Relaxed structures from a DFT study of these cases:
- the reaction Ru(EtCp)(dmpd) → C14H19Ru* + H* (by C-H scission; Ru(EtCp)(dmpd) = (2,4-dimethylpentadienyl)(ethylcyclopentadienyl)ruthenium) on bare Ru(0001)
- (2,4-dimethylpentadienyl)(ethylcyclopentadienyl)ruthenium adsorbed on bare Ru(0001)

They can include metastable forms and reference structures, such as a clean host or a free molecule. Learned potentials proposed many of the starting structures, and made any amorphous part.

A slab (C14H20Ru65), relaxed in r2SCAN+rVV10 with the first 32 atoms held:
99
Lattice="10.788 0 0 -5.394 9.3427 0 0 0 27.5" pbc="T T F"
Ru 0 1.557 6
Ru 2.697 1.557 6
Ru 5.394 1.557 6
Ru 8.091 1.557 6
Ru -1.348 3.893 6
Ru 1.348 3.893 6
Ru 4.045 3.893 6
Ru 6.743 3.893 6
Ru -2.697 6.228 6
Ru 0 6.228 6
Ru 2.697 6.228 6
Ru 5.394 6.228 6
Ru -4.045 8.564 6
Ru -1.348 8.564 6
Ru 1.348 8.564 6
Ru 4.045 8.564 6
Ru 1.348 0.779 8.126
Ru 4.045 0.779 8.126
Ru 6.743 0.779 8.126
Ru 9.44 0.779 8.126
Ru 0 3.114 8.126
Ru 2.697 3.114 8.126
Ru 5.394 3.114 8.126
Ru 8.091 3.114 8.126
Ru -1.348 5.45 8.126
Ru 1.348 5.45 8.126
Ru 4.045 5.45 8.126
Ru 6.743 5.45 8.126
Ru -2.697 7.786 8.126
Ru 0 7.786 8.126
Ru 2.697 7.786 8.126
Ru 5.394 7.786 8.126
Ru 5.393 6.226 10.244
Ru -4.044 8.566 10.244
Ru -0.003 1.555 10.252
Ru 2.695 1.557 10.255
Ru 5.395 1.556 10.259
Ru 8.082 1.551 10.265
Ru -1.35 3.895 10.255
Ru 1.349 3.892 10.252
Ru 4.045 3.895 10.254
Ru 6.745 3.896 10.252
Ru -2.704 6.233 10.255
Ru -0.002 6.229 10.256
Ru 2.698 6.232 10.252
Ru -1.349 8.561 10.252
Ru 1.349 8.575 10.265
Ru 4.042 8.566 10.251
Ru 1.315 0.784 12.297
Ru 4.021 0.757 12.329
Ru 6.756 0.77 12.348
Ru 9.456 0.763 12.298
Ru 0.015 3.114 12.299
Ru 2.649 3.141 12.291
Ru 5.398 3.146 12.326
Ru 8.122 3.138 12.297
Ru 1.356 5.439 12.299
Ru -1.358 5.457 12.297
Ru 4.025 5.478 12.296
Ru 6.749 5.475 12.295
Ru -0.005 7.748 12.296
Ru -2.714 7.767 12.296
Ru 2.717 7.779 12.299
Ru 5.393 7.786 12.306
H 3.783 1.472 14.187
H 4.643 2.974 14.165
H 8.619 3.085 14.53
H 0.303 7.351 14.576
C 5.513 3.165 14.832
C 4.076 0.641 14.865
C 6.583 0.886 14.991
C 6.652 2.326 15.034
H 3.241 0.006 15.139
C 5.381 0.094 15.06
H 5.631 4.211 15.093
H 7.495 0.371 15.275
C 7.964 2.942 15.415
H 2.678 3.795 15.537
C 0.131 8 15.46
H 7.817 3.932 15.848
H -0.781 7.636 15.934
H 8.525 2.308 16.104
H 0.985 7.848 16.123
H 1.884 5.208 16.221
Ru 5.113 1.746 16.434
C 2.312 4.235 16.468
H 1.503 3.601 16.839
H 4.192 5.07 17.109
C 3.435 4.378 17.488
H 2.487 1.57 17.689
C 3.511 1.802 17.942
C 4.108 3.092 17.858
C 5.491 2.935 18.222
C 4.502 0.855 18.35
H 6.216 3.735 18.262
H 3.042 4.832 18.407
C 5.732 1.56 18.528
H -1.052 9.141 18.5
H 6.667 1.133 18.856

A slab (C14H20Ru65), relaxed in r2SCAN+rVV10 with the first 32 atoms held:
99
Lattice="10.788 0 0 -5.394 9.3427 0 0 0 27.5" pbc="T T F"
Ru 0 1.557 6
Ru 2.697 1.557 6
Ru 5.394 1.557 6
Ru 8.091 1.557 6
Ru -1.348 3.893 6
Ru 1.348 3.893 6
Ru 4.045 3.893 6
Ru 6.743 3.893 6
Ru -2.697 6.228 6
Ru 0 6.228 6
Ru 2.697 6.228 6
Ru 5.394 6.228 6
Ru -4.045 8.564 6
Ru -1.348 8.564 6
Ru 1.348 8.564 6
Ru 4.045 8.564 6
Ru 1.348 0.779 8.126
Ru 4.045 0.779 8.126
Ru 6.743 0.779 8.126
Ru 9.44 0.779 8.126
Ru 0 3.114 8.126
Ru 2.697 3.114 8.126
Ru 5.394 3.114 8.126
Ru 8.091 3.114 8.126
Ru -1.348 5.45 8.126
Ru 1.348 5.45 8.126
Ru 4.045 5.45 8.126
Ru 6.743 5.45 8.126
Ru -2.697 7.786 8.126
Ru 0 7.786 8.126
Ru 2.697 7.786 8.126
Ru 5.394 7.786 8.126
Ru 2.69 1.555 10.248
Ru 4.043 3.9 10.244
Ru 5.392 6.227 10.245
Ru -4.045 8.568 10.248
Ru 0.003 1.558 10.252
Ru 5.392 1.559 10.252
Ru 8.085 1.556 10.254
Ru -1.349 3.888 10.259
Ru 1.338 3.898 10.256
Ru 6.746 3.894 10.257
Ru -2.702 6.233 10.26
Ru 0.004 6.231 10.26
Ru 2.698 6.228 10.252
Ru -1.348 8.561 10.259
Ru 1.346 8.568 10.252
Ru 4.044 8.566 10.251
Ru 1.304 0.762 12.296
Ru 4.05 0.756 12.332
Ru 6.77 0.757 12.298
Ru 9.442 0.776 12.304
Ru -0.01 3.113 12.305
Ru 2.672 3.125 12.326
Ru 5.406 3.136 12.326
Ru 8.113 3.117 12.297
Ru -1.353 5.454 12.306
Ru 1.346 5.46 12.306
Ru 4.033 5.5 12.289
Ru 6.757 5.473 12.297
Ru -2.711 7.767 12.299
Ru 0.009 7.762 12.298
Ru 2.695 7.789 12.307
Ru 5.396 7.784 12.305
C 3.92 2.461 14.201
H 2.899 2.968 14.244
C 5.138 3.182 14.617
H 3.294 0.323 14.725
C 4.081 1.066 14.669
H 5.208 4.26 14.702
H 8.081 2.33 14.939
C 5.372 0.987 15.324
C 6.011 2.254 15.298
H 7.457 4.69 15.317
H 5.803 0.077 15.719
C 7.39 2.57 15.769
H 2.746 5.453 15.823
H 1.474 3.474 16.103
C 7.594 4.023 16.174
Ru 4.07 2.355 16.451
H -2.178 4.179 16.539
H 7.657 1.887 16.581
C 3.142 5.421 16.842
H 4.158 5.819 16.831
C 2.089 3.114 16.927
H 6.89 4.32 16.956
C 3.077 4.024 17.397
H 2.52 6.09 17.446
H 1.571 2.437 17.59
H 4.085 0.167 18.211
C 3.628 1.152 18.163
C 4.145 3.588 18.243
H 2.576 1.144 18.414
C 4.484 2.233 18.547
H 4.908 4.329 18.465
H 6.233 1.013 18.761
H 6.559 2.75 18.897
C 5.842 1.962 19.131
H 5.77 1.88 20.22

A slab (C14H20Ru65), relaxed in r2SCAN+rVV10 with the first 32 atoms held:
99
Lattice="10.788 0 0 -5.394 9.3427 0 0 0 27.5" pbc="T T F"
Ru 0 1.557 6
Ru 2.697 1.557 6
Ru 5.394 1.557 6
Ru 8.091 1.557 6
Ru -1.348 3.893 6
Ru 1.348 3.893 6
Ru 4.045 3.893 6
Ru 6.743 3.893 6
Ru -2.697 6.228 6
Ru 0 6.228 6
Ru 2.697 6.228 6
Ru 5.394 6.228 6
Ru -4.045 8.564 6
Ru -1.348 8.564 6
Ru 1.348 8.564 6
Ru 4.045 8.564 6
Ru 1.348 0.779 8.126
Ru 4.045 0.779 8.126
Ru 6.743 0.779 8.126
Ru 9.44 0.779 8.126
Ru 0 3.114 8.126
Ru 2.697 3.114 8.126
Ru 5.394 3.114 8.126
Ru 8.091 3.114 8.126
Ru -1.348 5.45 8.126
Ru 1.348 5.45 8.126
Ru 4.045 5.45 8.126
Ru 6.743 5.45 8.126
Ru -2.697 7.786 8.126
Ru 0 7.786 8.126
Ru 2.697 7.786 8.126
Ru 5.394 7.786 8.126
Ru 2.691 1.558 10.248
Ru -0.002 6.23 10.249
Ru -4.049 8.569 10.247
Ru -1.349 8.565 10.243
Ru 1.346 8.565 10.249
Ru -0.002 1.559 10.258
Ru 5.392 1.561 10.25
Ru 8.09 1.561 10.266
Ru -1.352 3.893 10.265
Ru 1.35 3.897 10.253
Ru 4.046 3.89 10.256
Ru 6.746 3.891 10.266
Ru -2.701 6.229 10.25
Ru 2.688 6.234 10.258
Ru 5.397 6.23 10.256
Ru 4.043 8.562 10.252
Ru 9.427 0.749 12.333
Ru 1.385 0.758 12.29
Ru 4.023 0.779 12.3
Ru 6.706 0.766 12.298
Ru 0.018 3.143 12.334
Ru 2.722 3.115 12.295
Ru 5.372 3.127 12.298
Ru 8.068 3.127 12.346
Ru -1.356 5.489 12.297
Ru 1.364 5.47 12.296
Ru 4.041 5.453 12.302
Ru 6.721 5.463 12.298
Ru -2.708 7.806 12.3
Ru -0.001 7.785 12.295
Ru 2.689 7.762 12.296
Ru 5.405 7.763 12.294
H 10.176 0.91 14.218
H 0.25 2.429 14.227
H 6.297 0.593 14.487
H -1.507 5.924 14.52
C 9.311 0.747 14.897
C 8.225 3.021 14.942
C -0.053 3.267 14.888
C 8.158 1.582 15.023
C -1.363 3.817 15.031
H 7.304 3.542 15.186
H 0.773 3.914 15.163
H 3.787 9.048 15.171
C 6.842 0.964 15.383
C -1.513 5.259 15.41
H 6.172 1.668 15.877
H -2.452 5.452 15.931
H 6.993 0.082 16.008
H -0.67 5.582 16.023
Ru -1.146 2.216 16.467
H 6.666 3.543 17.505
H 0.983 0.697 17.719
C 0.139 1.324 17.961
H 1.022 3.38 18.016
C 0.16 2.743 18.146
H 3.824 9.22 18.13
C 9.577 0.895 18.193
H 6.853 1.163 18.378
C 8.776 2.033 18.519
C -1.151 3.175 18.485
C 6.576 3.295 18.564
H -1.449 4.197 18.663
H 5.516 3.195 18.802
C 7.326 2.008 18.885
H 6.965 4.138 19.138
H 7.244 1.799 19.959

A slab (C14H20Ru65), relaxed in r2SCAN+rVV10 with the first 32 atoms held:
99
Lattice="10.788 0 0 -5.394 9.3427 0 0 0 27.5" pbc="T T F"
Ru 0 1.557 6
Ru 2.697 1.557 6
Ru 5.394 1.557 6
Ru 8.091 1.557 6
Ru -1.348 3.893 6
Ru 1.348 3.893 6
Ru 4.045 3.893 6
Ru 6.743 3.893 6
Ru -2.697 6.228 6
Ru 0 6.228 6
Ru 2.697 6.228 6
Ru 5.394 6.228 6
Ru -4.045 8.564 6
Ru -1.348 8.564 6
Ru 1.348 8.564 6
Ru 4.045 8.564 6
Ru 1.348 0.779 8.126
Ru 4.045 0.779 8.126
Ru 6.743 0.779 8.126
Ru 9.44 0.779 8.126
Ru 0 3.114 8.126
Ru 2.697 3.114 8.126
Ru 5.394 3.114 8.126
Ru 8.091 3.114 8.126
Ru -1.348 5.45 8.126
Ru 1.348 5.45 8.126
Ru 4.045 5.45 8.126
Ru 6.743 5.45 8.126
Ru -2.697 7.786 8.126
Ru 0 7.786 8.126
Ru 2.697 7.786 8.126
Ru 5.394 7.786 8.126
Ru -4.042 8.564 10.248
Ru -1.354 8.566 10.248
Ru 1.349 8.567 10.246
Ru 4.039 8.562 10.244
Ru -0.002 1.557 10.253
Ru 2.698 1.563 10.259
Ru 5.392 1.555 10.26
Ru 8.086 1.564 10.257
Ru -1.347 3.892 10.254
Ru 1.345 3.893 10.251
Ru 4.039 3.9 10.26
Ru 6.746 3.899 10.259
Ru -2.7 6.235 10.251
Ru -0.002 6.23 10.251
Ru 2.695 6.233 10.251
Ru 5.392 6.221 10.255
Ru 1.362 0.802 12.332
Ru 4.067 0.781 12.298
Ru 6.712 0.784 12.297
Ru 9.41 0.784 12.326
Ru 2.709 3.139 12.299
Ru 5.389 3.115 12.306
Ru 8.075 3.139 12.298
Ru 0.001 3.155 12.297
Ru 4.036 5.449 12.305
Ru 6.745 5.447 12.304
Ru -1.351 5.459 12.305
Ru 1.343 5.452 12.306
Ru -2.663 7.761 12.294
Ru -0.003 7.794 12.306
Ru 2.657 7.756 12.29
Ru 5.392 7.767 12.328
H 5.419 8.031 14.242
C 5.348 9.171 14.201
C 9.51 0.52 14.626
H 8.541 0.042 14.706
H 2.12 0.359 14.714
C 1.082 0.666 14.668
H -2.016 3.491 14.953
C -0.911 1.738 15.308
C 0.506 1.819 15.33
H 7.045 1.765 15.337
H 1.079 2.648 15.724
C 8.914 2.773 15.782
H 3.384 6.643 15.822
H 5.74 6.549 16.093
C 7.555 2.221 16.191
Ru 10.772 0.007 16.453
H 6.911 3.023 16.555
H -1.415 3.346 16.592
C 3.218 6.985 16.847
C 5.741 7.258 16.92
H 2.355 7.654 16.852
H 7.654 1.466 16.976
H 2.969 6.101 17.442
C 4.456 7.641 17.398
H 6.59 7.154 17.578
C 1.254 0.236 18.158
H 1.867 1.132 18.205
C 4.29 8.779 18.249
H -3.596 8.677 18.401
H 3.264 9.056 18.477
C -0.11 0.418 18.551
H 0.043 2.546 18.763
H 9.174 1.936 18.919
C -0.567 1.724 19.141
H -0.446 1.704 20.229

A slab (C14H20Ru65), relaxed in r2SCAN+rVV10 with the first 32 atoms held:
99
Lattice="10.788 0 0 -5.394 9.3427 0 0 0 27.5" pbc="T T F"
Ru 0 1.557 6
Ru 2.697 1.557 6
Ru 5.394 1.557 6
Ru 8.091 1.557 6
Ru -1.348 3.893 6
Ru 1.348 3.893 6
Ru 4.045 3.893 6
Ru 6.743 3.893 6
Ru -2.697 6.228 6
Ru 0 6.228 6
Ru 2.697 6.228 6
Ru 5.394 6.228 6
Ru -4.045 8.564 6
Ru -1.348 8.564 6
Ru 1.348 8.564 6
Ru 4.045 8.564 6
Ru 1.348 0.779 8.126
Ru 4.045 0.779 8.126
Ru 6.743 0.779 8.126
Ru 9.44 0.779 8.126
Ru 0 3.114 8.126
Ru 2.697 3.114 8.126
Ru 5.394 3.114 8.126
Ru 8.091 3.114 8.126
Ru -1.348 5.45 8.126
Ru 1.348 5.45 8.126
Ru 4.045 5.45 8.126
Ru 6.743 5.45 8.126
Ru -2.697 7.786 8.126
Ru 0 7.786 8.126
Ru 2.697 7.786 8.126
Ru 5.394 7.786 8.126
Ru -0.002 1.556 10.25
Ru -1.353 3.897 10.245
Ru 1.349 3.897 10.245
Ru 2.69 1.56 10.25
Ru 5.391 1.561 10.253
Ru 8.093 1.56 10.251
Ru 4.042 3.897 10.255
Ru 6.742 3.897 10.256
Ru -2.697 6.231 10.254
Ru -0.002 6.224 10.253
Ru 2.693 6.232 10.254
Ru 5.392 6.233 10.26
Ru -4.057 8.564 10.265
Ru -1.348 8.567 10.256
Ru 1.344 8.566 10.256
Ru 4.053 8.564 10.266
Ru 1.34 0.812 12.296
Ru 4.052 0.801 12.296
Ru 6.729 0.801 12.297
Ru 9.441 0.812 12.296
Ru -0.003 3.12 12.305
Ru 2.681 3.09 12.296
Ru 5.391 3.067 12.29
Ru 8.101 3.089 12.296
Ru -1.324 5.446 12.295
Ru 1.317 5.447 12.295
Ru 4.01 5.439 12.332
Ru 6.768 5.438 12.332
Ru -2.664 7.807 12.298
Ru -0.003 7.779 12.293
Ru 2.656 7.808 12.298
Ru 5.39 7.806 12.352
H 4.518 4.878 14.215
H 6.263 4.872 14.213
H -2.299 8.091 14.417
H 2.313 8.133 14.447
C 3.937 5.575 14.854
C 6.833 5.573 14.861
C 6.673 6.993 14.944
C 5.386 7.647 14.852
C 4.101 6.991 14.961
H -2.983 5.185 15.147
H 2.968 5.181 15.141
H 5.388 8.702 15.106
C -2.931 7.836 15.3
C 2.92 7.834 15.332
H -3.217 8.788 15.749
H 3.214 8.762 15.823
H -2.261 7.288 15.966
H 2.235 7.27 15.968
Ru 5.391 6.049 16.419
H 5.668 3.496 17.766
C 5.537 4.547 17.967
H 3.313 4.789 18.017
C 4.291 5.232 18.128
H 7.639 5.327 18.107
C 6.576 5.519 18.164
H -3.117 8.06 18.286
C 4.562 6.598 18.417
C 5.979 6.788 18.438
H -4.65 8.906 18.38
H 3.825 7.373 18.571
C -4.093 8.053 18.778
C -3.91 8.212 20.289
H -3.383 9.138 20.523
H -3.337 7.379 20.7
H 5.912 8.233 20.797

A slab (C14H20Ru65), relaxed in r2SCAN+rVV10 with the first 32 atoms held:
99
Lattice="10.788 0 0 -5.394 9.3427 0 0 0 27.5" pbc="T T F"
Ru 0 1.557 6
Ru 2.697 1.557 6
Ru 5.394 1.557 6
Ru 8.091 1.557 6
Ru -1.348 3.893 6
Ru 1.348 3.893 6
Ru 4.045 3.893 6
Ru 6.743 3.893 6
Ru -2.697 6.228 6
Ru 0 6.228 6
Ru 2.697 6.228 6
Ru 5.394 6.228 6
Ru -4.045 8.564 6
Ru -1.348 8.564 6
Ru 1.348 8.564 6
Ru 4.045 8.564 6
Ru 1.348 0.779 8.126
Ru 4.045 0.779 8.126
Ru 6.743 0.779 8.126
Ru 9.44 0.779 8.126
Ru 0 3.114 8.126
Ru 2.697 3.114 8.126
Ru 5.394 3.114 8.126
Ru 8.091 3.114 8.126
Ru -1.348 5.45 8.126
Ru 1.348 5.45 8.126
Ru 4.045 5.45 8.126
Ru 6.743 5.45 8.126
Ru -2.697 7.786 8.126
Ru 0 7.786 8.126
Ru 2.697 7.786 8.126
Ru 5.394 7.786 8.126
Ru 2.7 1.542 10.234
Ru 0.001 1.557 10.248
Ru 5.389 1.565 10.218
Ru -1.355 3.908 10.231
Ru 4.041 3.887 10.249
Ru 6.742 3.91 10.246
Ru -4.051 8.556 10.221
Ru 8.088 1.56 10.262
Ru 1.343 3.891 10.271
Ru -2.699 6.23 10.261
Ru -0.007 6.236 10.271
Ru 2.701 6.237 10.257
Ru 5.392 6.235 10.259
Ru -1.353 8.577 10.254
Ru 1.353 8.573 10.252
Ru 4.044 8.562 10.253
Ru 1.362 0.804 12.313
Ru 6.732 0.758 12.326
Ru 9.458 0.792 12.343
Ru -0.007 3.118 12.316
Ru 5.417 3.148 12.306
Ru 8.101 3.164 12.281
Ru 4.058 5.448 12.315
Ru -1.363 5.47 12.295
Ru 1.347 5.483 12.324
Ru 6.751 5.475 12.296
Ru -2.715 7.784 12.291
Ru -0.007 7.781 12.296
Ru 2.678 7.802 12.294
Ru 5.397 7.77 12.291
Ru 4.036 0.798 12.409
Ru 2.565 3.133 12.402
C 5.27 1.662 13.964
C 2.768 4.386 14.069
H 8.914 0.523 14.238
H 5.418 2.786 14.187
H 3.752 4.966 14.234
H 6.203 1.115 14.295
H 1.98 5.177 14.272
H 8.079 3.132 14.402
C 4.046 1.131 14.569
Ru 1.016 2.011 14.559
C 9.768 0.974 14.805
H -0.436 8.522 14.878
C 3.056 2.011 15.246
C 2.578 3.384 15.177
H 5.679 8.524 15.164
H -2.15 8.602 15.294
C -1.21 9.16 15.316
C 0.011 0.192 15.431
C 8.57 3.235 15.393
H -1.822 4.254 15.417
C -1.126 2.23 15.514
H 3.004 1.682 16.285
H 6.676 3.759 16.303
H 4.447 0.006 16.367
H 7.078 2.038 16.427
C 0.531 0.962 16.5
C -0.164 2.204 16.545
C 7.491 3.048 16.46
C 2.406 4.084 16.515
H 1.577 4.797 16.486
H 3.317 4.652 16.743
H 1.317 0.65 17.17
H 0.001 3 17.255
H 2.239 3.385 17.336
H 7.901 3.21 17.459

A slab (C14H20Ru65), relaxed in r2SCAN+rVV10 with the first 32 atoms held:
99
Lattice="10.788 0 0 -5.394 9.3427 0 0 0 27.5" pbc="T T F"
Ru 0 1.557 6
Ru 2.697 1.557 6
Ru 5.394 1.557 6
Ru 8.091 1.557 6
Ru -1.348 3.893 6
Ru 1.348 3.893 6
Ru 4.045 3.893 6
Ru 6.743 3.893 6
Ru -2.697 6.228 6
Ru 0 6.228 6
Ru 2.697 6.228 6
Ru 5.394 6.228 6
Ru -4.045 8.564 6
Ru -1.348 8.564 6
Ru 1.348 8.564 6
Ru 4.045 8.564 6
Ru 1.348 0.779 8.126
Ru 4.045 0.779 8.126
Ru 6.743 0.779 8.126
Ru 9.44 0.779 8.126
Ru 0 3.114 8.126
Ru 2.697 3.114 8.126
Ru 5.394 3.114 8.126
Ru 8.091 3.114 8.126
Ru -1.348 5.45 8.126
Ru 1.348 5.45 8.126
Ru 4.045 5.45 8.126
Ru 6.743 5.45 8.126
Ru -2.697 7.786 8.126
Ru 0 7.786 8.126
Ru 2.697 7.786 8.126
Ru 5.394 7.786 8.126
Ru 5.395 1.558 10.245
Ru -1.352 3.897 10.24
Ru 4.045 3.896 10.247
Ru 6.743 3.892 10.24
Ru -4.044 8.565 10.242
Ru -1.351 8.558 10.247
Ru 0 1.555 10.254
Ru 2.696 1.555 10.259
Ru 8.08 1.555 10.257
Ru 1.349 3.89 10.263
Ru -2.702 6.235 10.255
Ru -0.004 6.233 10.259
Ru 2.699 6.237 10.254
Ru 5.392 6.23 10.251
Ru 1.346 8.57 10.261
Ru 4.044 8.565 10.252
Ru 9.456 0.742 12.287
Ru 1.317 0.76 12.319
Ru 4.028 0.757 12.317
Ru 6.745 0.765 12.35
Ru 0.007 3.136 12.308
Ru 8.125 3.125 12.325
Ru 2.67 3.152 12.312
Ru 5.38 3.164 12.324
Ru -1.343 5.472 12.289
Ru 1.354 5.453 12.296
Ru 4.014 5.479 12.292
Ru 6.749 5.488 12.284
Ru -0.012 7.747 12.293
Ru -2.711 7.778 12.297
Ru 2.722 7.777 12.294
Ru 5.393 7.791 12.308
H 1.345 2.348 13.389
H 3.858 1.524 14.152
C 6.759 2.428 14.511
C 8.086 3.02 14.481
C 5.618 3.331 14.488
H 0.201 7.389 14.612
C 6.67 0.974 14.696
C 4.168 0.693 14.827
H 4.59 3.033 14.782
H 5.856 4.342 14.809
H 8.88 2.381 14.868
H 8.135 4.029 14.886
C 5.489 0.178 14.958
H 7.605 0.513 14.996
H 3.349 0.063 15.155
C 0.285 8.116 15.443
H 2.178 2.829 15.796
H 1.268 7.968 15.892
H -0.497 7.85 16.157
Ru 5.295 1.876 16.296
H 1.008 3.814 16.667
C 1.835 3.113 16.793
H 3.308 4.655 17.095
H 1.444 2.218 17.281
C 2.963 3.748 17.6
C 4.143 2.856 17.825
H 5.862 4.3 17.799
C 5.518 3.285 17.939
H 3.277 0.796 18.019
C 4.145 1.437 18.046
C 6.337 2.161 18.217
C 5.492 1.007 18.267
H 7.41 2.168 18.328
H 0.418 9.336 18.455
H 2.581 4.069 18.577

A slab (C14H20Ru65), relaxed in r2SCAN+rVV10 with the first 32 atoms held:
99
Lattice="10.788 0 0 -5.394 9.3427 0 0 0 27.5" pbc="T T F"
Ru 0 1.557 6
Ru 2.697 1.557 6
Ru 5.394 1.557 6
Ru 8.091 1.557 6
Ru -1.348 3.893 6
Ru 1.349 3.893 6
Ru 4.046 3.893 6
Ru 6.743 3.893 6
Ru -2.697 6.229 6
Ru 0 6.229 6
Ru 2.697 6.229 6
Ru 5.394 6.229 6
Ru -4.045 8.564 6
Ru -1.348 8.564 6
Ru 1.349 8.564 6
Ru 4.046 8.564 6
Ru 1.349 0.779 8.126
Ru 4.045 0.779 8.126
Ru 6.743 0.779 8.126
Ru 9.44 0.779 8.126
Ru 0 3.114 8.126
Ru 2.697 3.114 8.126
Ru 5.394 3.114 8.126
Ru 8.091 3.114 8.126
Ru -1.348 5.45 8.126
Ru 1.349 5.45 8.126
Ru 4.046 5.45 8.126
Ru 6.743 5.45 8.126
Ru -2.697 7.786 8.126
Ru 0 7.786 8.126
Ru 2.697 7.786 8.126
Ru 5.394 7.786 8.126
Ru 8.099 1.548 10.248
Ru -1.355 3.9 10.245
Ru 6.748 3.892 10.218
Ru -2.714 6.235 10.238
Ru -4.053 8.573 10.222
Ru -1.359 8.565 10.246
Ru 1.362 8.569 10.23
Ru 0.003 1.559 10.261
Ru 2.69 1.561 10.258
Ru 5.394 1.558 10.252
Ru 1.349 3.885 10.26
Ru 4.046 3.886 10.253
Ru -0.003 6.231 10.269
Ru 2.703 6.228 10.27
Ru 5.403 6.228 10.255
Ru 4.045 8.566 10.262
Ru 1.331 0.783 12.304
Ru 4.042 0.762 12.344
Ru 6.786 0.757 12.271
Ru 9.431 0.762 12.297
Ru -0.023 3.107 12.316
Ru 2.713 3.13 12.296
Ru 5.379 3.13 12.326
Ru 8.093 3.08 12.309
Ru 1.374 5.436 12.321
Ru 4.037 5.46 12.298
Ru -2.681 7.761 12.322
Ru 0.003 7.792 12.293
Ru 2.718 7.8 12.297
Ru 5.394 7.802 12.29
Ru 6.757 5.452 12.4
Ru -1.269 5.56 12.408
C 6.877 3.973 13.984
C -0.359 4.744 14.117
H 4.157 1.354 14.205
H 7.777 3.303 14.216
H -0.382 3.597 14.237
H 5.941 3.427 14.306
H 0.718 4.998 14.331
H 1.324 0.33 14.6
C 6.996 5.313 14.563
Ru -1.386 7.438 14.553
C 4.224 0.371 14.748
H 6.448 0.015 14.814
H 4.842 5.461 14.839
C -1.136 5.409 15.224
C -2.548 5.764 15.241
H 5.732 6.936 15.226
C 0.071 9.152 15.219
C 5.769 5.845 15.277
H 2.216 2.506 15.446
C 1.759 0.391 15.617
C -2.233 9.23 15.597
C 1.663 1.833 16.11
H 0.622 2.16 16.115
H -4.252 9.074 16.234
H 5.792 5.553 16.338
H -2.826 6.039 16.26
C -0.211 8.334 16.327
C -0.5 5.173 16.582
H 0.576 5.362 16.556
C -1.616 8.379 16.562
H -0.639 4.122 16.866
H 0.514 7.763 16.885
H 2.067 1.937 17.12
H -0.945 5.785 17.368
H -2.143 7.875 17.359
